Relaxed structures from a DFT study of one Nb atom on free-standing monolayer 1H-TaS2 with O in place of one S of the upper face

They can include metastable forms and reference structures, such as a clean host or a free molecule. Learned potentials proposed many of the starting structures, and made any amorphous part.

A slab (NbOS31Ta16, net moment 2 μB), relaxed in rev-vdW-DF2:
49
Lattice="13.3021 0 0 -6.6511 11.52 0 0 0 17" pbc="T T F"
S 6.632 11.51 6.589
S 1.662 2.903 6.709
S 4.997 2.891 6.705
S 11.618 2.902 6.745
S 8.319 8.611 6.748
S -3.307 11.509 6.705
S 8.329 2.904 6.781
S 9.955 5.746 6.823
S -0.001 5.766 6.784
S 3.316 5.776 6.754
S 6.672 5.773 6.781
S -1.657 8.631 6.784
S 1.676 8.647 6.769
S 4.973 8.647 6.791
S 0.002 11.506 6.752
S 3.313 11.505 6.784
Ta 11.68 0.942 8.232
Ta 1.665 0.958 8.207
Ta 6.666 9.648 8.244
Ta 4.997 1.013 8.288
Ta 8.265 0.992 8.311
Ta -0.005 3.803 8.303
Ta 3.371 3.83 8.292
Ta 6.598 3.82 8.329
Ta 1.669 6.745 8.337
Ta 4.989 6.67 8.317
Ta -3.36 9.613 8.3
Ta 0.027 9.595 8.334
Ta 10.004 3.797 8.374
Ta -1.671 6.711 8.36
Ta 8.3 6.755 8.375
Ta 3.294 9.581 8.371
O 0.172 0.098 9.36
S 3.292 0.027 9.824
S 1.668 2.836 9.825
S 6.613 0.006 9.871
S -1.598 2.782 9.911
S 4.966 2.87 9.898
S 8.293 2.892 9.897
S 0.011 5.726 9.886
S 3.311 5.732 9.879
S 6.648 5.745 9.903
S 9.964 5.75 9.926
S 1.658 8.638 9.94
S -5.031 8.74 9.909
S -1.684 8.664 9.881
S 9.874 0.054 9.955
S 4.996 8.55 9.962
Nb 5.386 10.817 10.411

A slab (NbOS31Ta16, net moment 2 μB), relaxed in rev-vdW-DF2:
49
Lattice="13.3021 0 0 -6.6511 11.52 0 0 0 17" pbc="T T F"
S -6.631 11.509 6.589
S -1.661 2.902 6.709
S 1.689 2.899 6.747
S 8.306 2.883 6.705
S -3.312 5.771 6.749
S 4.984 8.608 6.746
S -0.004 11.503 6.75
S 3.307 11.508 6.709
S 4.975 2.892 6.779
S 3.351 5.745 6.825
S 0.01 5.765 6.781
S 6.633 5.764 6.778
S -4.967 8.641 6.784
S -1.672 8.645 6.77
S 1.663 8.63 6.782
S -3.318 11.501 6.786
Ta 1.622 0.945 8.238
Ta 11.642 0.958 8.208
Ta 6.646 9.643 8.235
Ta 5.04 0.979 8.314
Ta 8.305 1.006 8.29
Ta 0.007 3.801 8.301
Ta 6.703 3.81 8.328
Ta 9.932 3.823 8.289
Ta -1.662 6.739 8.334
Ta 8.322 6.663 8.312
Ta -0.017 9.59 8.335
Ta 3.363 9.614 8.301
Ta 3.313 3.797 8.372
Ta 1.671 6.715 8.359
Ta 5.02 6.753 8.371
Ta -3.288 9.578 8.372
O 13.14 0.095 9.357
S 10.014 0.025 9.824
S 11.636 2.835 9.824
S 6.689 0.001 9.877
S 1.604 2.789 9.908
S 5.011 2.883 9.9
S 8.339 2.865 9.897
S -0.004 5.724 9.885
S 6.659 5.738 9.9
S 9.995 5.726 9.876
S 3.344 5.75 9.921
S -1.653 8.634 9.938
S 1.692 8.662 9.885
S 5.04 8.738 9.907
S 3.416 0.051 9.959
S 8.317 8.531 9.957
Nb -5.392 10.787 10.411

A slab (NbOS31Ta16, net moment 2 μB), relaxed in rev-vdW-DF2:
49
Lattice="13.3021 0 0 -6.6511 11.52 0 0 0 17" pbc="T T F"
Nb -4.957 10.541 6.453
S 13.047 0.147 6.899
S 3.541 0.144 7.202
S 1.68 2.912 7.192
S 8.296 8.38 7.202
S -1.638 8.625 7.212
S 4.97 8.609 7.192
S 6.693 0.032 7.328
S 9.924 0.054 7.317
S 11.566 2.898 7.317
S 3.347 5.747 7.279
S 9.97 5.707 7.328
S -0.018 5.76 7.275
S 1.653 8.655 7.276
S 5.035 2.911 7.356
S 8.315 2.879 7.352
S 6.647 5.704 7.356
Ta 1.572 0.966 8.681
Ta -3.314 9.593 8.747
Ta 6.6 9.676 8.681
Ta 11.682 0.935 8.831
Ta 0.01 3.801 8.807
Ta 3.304 3.826 8.849
Ta -1.69 6.736 8.834
Ta 1.677 6.711 8.819
Ta 4.989 6.745 8.849
Ta -0.028 9.615 8.834
Ta 3.364 9.61 8.807
Ta 5.055 0.988 8.923
Ta 8.299 1.004 8.939
Ta 9.93 3.831 8.939
Ta 8.323 6.647 8.923
Ta 6.7 3.811 8.959
O -6.601 11.491 9.65
S 1.639 2.793 10.349
S -5.042 8.744 10.301
S 5.051 8.703 10.348
S -3.443 11.514 10.301
S -1.616 2.828 10.414
S -0.006 5.744 10.368
S 3.327 5.759 10.403
S -1.693 8.657 10.37
S 1.673 8.653 10.368
S 3.394 11.505 10.414
S 4.942 2.888 10.472
S 8.334 2.868 10.546
S -3.296 5.789 10.477
S 6.621 5.795 10.472
S -0.011 11.48 10.477

A slab (NbOS31Ta16, net moment 2 μB), relaxed in rev-vdW-DF2:
49
Lattice="13.3021 0 0 -6.6511 11.52 0 0 0 17" pbc="T T F"
S 0.968 3.28 6.166
S 11.431 2.707 7.198
S 0.003 5.956 7.237
S 9.908 5.737 7.325
S -6.583 11.465 7.322
S 6.564 0.01 7.447
S 8.239 2.832 7.424
S -1.694 8.649 7.402
S 1.635 8.627 7.413
S 8.288 8.58 7.431
S 3.259 11.458 7.369
S 3.278 0.021 7.512
Ta 2.524 2.325 7.505
S 6.625 5.716 7.483
S 4.964 8.563 7.486
S 4.911 2.84 7.554
S 3.316 5.643 7.601
Ta -0.128 3.852 8.428
Ta 11.657 0.838 8.847
Ta 9.959 3.832 8.885
Ta -1.736 6.666 8.878
Ta 8.281 0.911 8.991
Ta 1.644 6.728 8.974
Ta 8.324 6.672 8.998
Ta -3.351 9.526 9.004
Ta -0.032 9.604 8.986
Ta 3.269 9.596 8.993
Ta 6.65 9.576 8.982
Ta 6.681 3.825 9.067
Ta 5.022 6.663 9.1
Ta 5.051 0.866 9.15
Nb 1.594 0.47 9.366
Ta 3.679 3.958 9.474
S 1.584 2.865 9.803
O 6.432 11.436 10.026
S -1.551 2.823 10.271
S -0.028 5.586 10.313
S 8.408 2.832 10.537
S -3.281 5.684 10.514
S -1.65 8.527 10.51
S 1.627 8.612 10.549
S 3.378 11.515 10.515
S 6.717 5.74 10.631
S 8.289 8.59 10.568
S 4.99 8.672 10.563
S 0.055 11.447 10.632
S 3.257 5.926 10.749
S 5.165 2.768 10.835
S -3.245 11.364 10.753

A slab (NbOS31Ta16, net moment 2 μB), relaxed in rev-vdW-DF2:
49
Lattice="13.3021 0 0 -6.6511 11.52 0 0 0 17" pbc="T T F"
S 1.035 2.445 6.306
S 5.866 11.081 6.257
S 3.692 0.128 6.729
S 11.405 2.809 6.862
S 0.026 5.783 6.941
S -4.988 8.991 6.859
S 9.923 5.799 7.019
S 4.767 8.288 7.008
S -1.641 8.638 6.957
S 3.048 11.434 7.012
S 1.611 8.524 7.081
S 6.69 0.039 7.168
S 8.236 2.876 7.209
S 6.635 5.708 7.234
Nb 1.282 0.006 7.268
S 3.249 5.377 7.508
S 5.027 2.899 7.574
Ta 2.729 2.279 7.867
Ta -0.076 3.788 8.249
Ta 11.603 0.775 8.282
Ta 6.368 9.436 8.372
Ta -1.673 6.716 8.54
Ta -3.195 9.668 8.494
Ta 9.992 3.888 8.605
Ta -0.05 9.549 8.63
Ta 3.266 9.534 8.59
Ta 1.611 6.715 8.734
Ta 8.343 6.737 8.656
Ta 5.139 0.77 8.84
Ta 8.333 0.953 8.76
Ta 5.017 6.62 8.827
Ta 6.799 3.907 8.942
O 6.609 11.379 8.938
S 2.743 0.33 9.509
Ta 3.865 4.095 9.664
S 1.687 3.091 9.849
S -1.516 2.675 9.901
S -5.032 8.812 9.971
S -0.077 5.608 10.075
S -1.737 8.638 10.15
S 3.481 11.481 10.112
S -3.262 5.803 10.174
S 1.626 8.646 10.222
S 5.001 8.705 10.2
S 8.544 2.864 10.329
S 0.089 11.376 10.349
S 6.798 5.889 10.391
S 3.245 6.114 10.637
S 5.355 2.67 10.743

A slab (NbOS31Ta16, net moment 2 μB), relaxed in rev-vdW-DF2:
49
Lattice="13.3021 0 0 -6.6511 11.52 0 0 0 17" pbc="T T F"
S 12.766 0.183 6.136
S 1.229 3.132 6.335
S 11.426 2.932 6.995
S -3.141 11.426 6.962
S 0.051 5.935 7.207
S 3.176 11.391 7.227
S 6.648 0 7.321
S 9.874 5.804 7.309
S -1.659 8.608 7.281
S 8.206 2.857 7.364
S 1.699 8.586 7.368
S 6.61 5.734 7.531
S 8.22 8.741 7.495
S 4.8 2.862 7.617
S 5.04 8.606 7.639
Nb -5.56 11.167 7.578
S 3.379 5.664 7.704
Ta 2.493 2.049 7.845
Ta 11.645 0.908 8.39
Ta -0.103 3.866 8.407
Ta 9.972 3.839 8.798
Ta -1.714 6.676 8.836
Ta 8.287 0.93 8.907
Ta -3.173 9.543 8.898
Ta -0.001 9.575 8.881
Ta 5.091 0.774 8.969
Ta 8.335 6.699 9.029
Ta 1.646 6.754 9.001
Ta 3.248 9.578 8.99
Ta 6.68 3.784 9.068
Ta 5.093 6.661 9.202
O 6.451 11.217 9.178
Ta 6.629 9.252 9.456
Ta 3.726 4.044 9.634
S 2.771 0.208 9.819
S 1.631 2.975 9.87
S -1.517 2.703 10.071
S 10.183 0.071 10.3
S -0.04 5.575 10.296
S 8.449 2.812 10.479
S -3.251 5.663 10.464
S -1.626 8.588 10.464
S 1.594 8.651 10.543
S 0.036 11.426 10.527
S 6.777 5.682 10.678
S -4.793 8.579 10.71
S 5.188 2.661 10.818
S 4.829 8.669 10.818
S 3.254 5.976 10.864

A slab (NbOS31Ta16, net moment 2 μB), relaxed in rev-vdW-DF2:
49
Lattice="13.3021 0 0 -6.6511 11.52 0 0 0 17" pbc="T T F"
S 12.566 0.424 6.178
Nb -5.664 10.951 7.277
S -1.658 3.083 7.379
S 3.151 11.414 7.379
S 8.286 2.896 7.501
S 3.342 0.021 7.572
S 1.671 2.796 7.628
S 4.992 2.883 7.618
S 3.352 5.743 7.638
S -3.337 5.787 7.574
S 0.006 5.799 7.561
S 6.65 5.754 7.619
S 1.632 8.615 7.559
S 8.303 8.616 7.57
S -1.706 8.665 7.578
S 5.064 8.674 7.627
S -0.03 11.515 7.574
Ta 11.571 0.999 8.586
Ta 8.318 0.994 9.063
Ta 0.023 3.85 9.073
Ta 9.949 3.818 9.062
Ta -1.664 6.751 9.141
Ta -0.026 9.584 9.141
Ta 3.328 9.573 9.073
O 13.272 0.018 9.223
Ta 5.029 0.966 9.184
Ta 3.351 3.8 9.197
Ta 6.707 3.806 9.163
Ta 1.656 6.726 9.157
Ta 5.033 6.718 9.197
Ta 8.329 6.685 9.183
Ta -3.306 9.587 9.195
Ta 1.827 0.978 9.342
Ta 6.717 9.449 9.341
S 10.156 0.045 10.451
S 11.689 2.701 10.452
S 6.73 0 10.689
S 8.38 2.842 10.691
S 5.029 2.878 10.747
S -3.287 5.691 10.687
S -0.006 5.733 10.687
S 6.673 5.725 10.744
S 3.338 5.752 10.725
S -1.653 8.634 10.739
S 1.683 8.659 10.689
S 1.606 2.913 10.774
S -4.934 8.587 10.822
S 4.932 8.672 10.774
S -3.251 11.498 10.822

A slab (NbOS31Ta16, net moment 2 μB), relaxed in rev-vdW-DF2:
49
Lattice="13.3021 0 0 -6.6511 11.52 0 0 0 17" pbc="T T F"
S -3.016 11.362 6.715
S 6.343 11.355 6.664
S 1.666 3.22 6.764
S 6.662 0.033 7.05
S 9.909 0.026 6.993
S 4.981 2.881 7.044
S 11.606 2.878 7.016
S -0.06 5.767 7.014
S 6.649 5.761 7.033
S -1.699 8.605 7.034
S 1.62 8.633 7.049
S 4.948 8.592 7.012
S 8.291 8.64 7.014
S 8.293 2.892 7.063
S 3.334 5.79 7.051
S 9.937 5.763 7.052
Ta 1.655 0.945 7.181
Ta 11.626 0.913 8.517
Ta 6.608 9.636 8.516
Ta 4.935 0.917 8.584
Ta 8.317 0.973 8.615
Ta -0.005 3.84 8.563
Ta 3.294 3.844 8.582
Ta 9.955 3.848 8.619
Ta 6.638 3.878 8.625
Ta -1.691 6.701 8.6
Ta 1.61 6.673 8.588
Ta 5.016 6.701 8.607
Ta 8.274 6.717 8.616
Ta -0.073 9.624 8.589
Ta 3.312 9.631 8.555
Ta -3.338 9.668 8.562
O 6.369 11.369 9.684
Nb 1.412 0.8 9.767
S 10 0.005 10.139
S 11.675 2.801 10.132
S 4.949 2.865 10.148
S 3.315 5.774 10.144
S -1.719 8.627 10.137
S 1.641 8.644 10.108
S 4.979 8.671 10.113
S 8.254 8.739 10.132
S 6.634 0.023 10.153
S 8.3 2.881 10.18
S -0.048 5.74 10.158
S 6.639 5.778 10.202
S 9.952 5.775 10.178
S 1.645 3.084 10.275
S -3.145 11.411 10.336

A slab (OS31Ta16), relaxed in rev-vdW-DF2:
48
Lattice="13.3021 0 0 -6.6511 11.52 0 0 0 17" pbc="T T F"
S 13.299 0.001 6.809
S 3.323 0.025 7.017
S 6.644 0.015 7.022
S 9.974 0.023 7.026
S 1.684 2.866 7.019
S 11.619 2.87 7.026
S 0 5.762 7.021
S 3.338 5.751 7.013
S 9.96 5.758 7.022
S -1.666 8.641 7.025
S 1.66 8.637 7.021
S 5.011 8.627 7.022
S 8.292 8.628 7.02
S 4.981 2.879 7.059
S 8.312 2.881 7.07
S 6.648 5.765 7.061
Ta 1.567 0.905 8.541
Ta 11.741 0.901 8.545
Ta 6.651 9.712 8.544
Ta 4.988 0.943 8.608
Ta 8.302 0.932 8.611
Ta 0.011 3.825 8.567
Ta 6.633 3.846 8.63
Ta 3.305 3.864 8.611
Ta 9.995 3.861 8.61
Ta -1.675 6.704 8.582
Ta 1.694 6.7 8.582
Ta 4.955 6.722 8.611
Ta 8.328 6.727 8.608
Ta -3.347 9.615 8.565
Ta 0.007 9.619 8.582
Ta 3.342 9.598 8.567
O -0.001 0 9.561
S 3.259 0.01 10.133
S 10.039 0.01 10.128
S 1.639 2.817 10.134
S 11.661 2.822 10.128
S -0.001 5.752 10.133
S -1.676 8.647 10.127
S 1.668 8.642 10.132
S 5.031 8.689 10.133
S 8.273 8.69 10.133
S 4.964 2.868 10.175
S 8.328 2.872 10.166
S -3.323 5.77 10.18
S 3.317 5.763 10.191
S 6.649 5.784 10.174
S -0.01 11.512 10.181
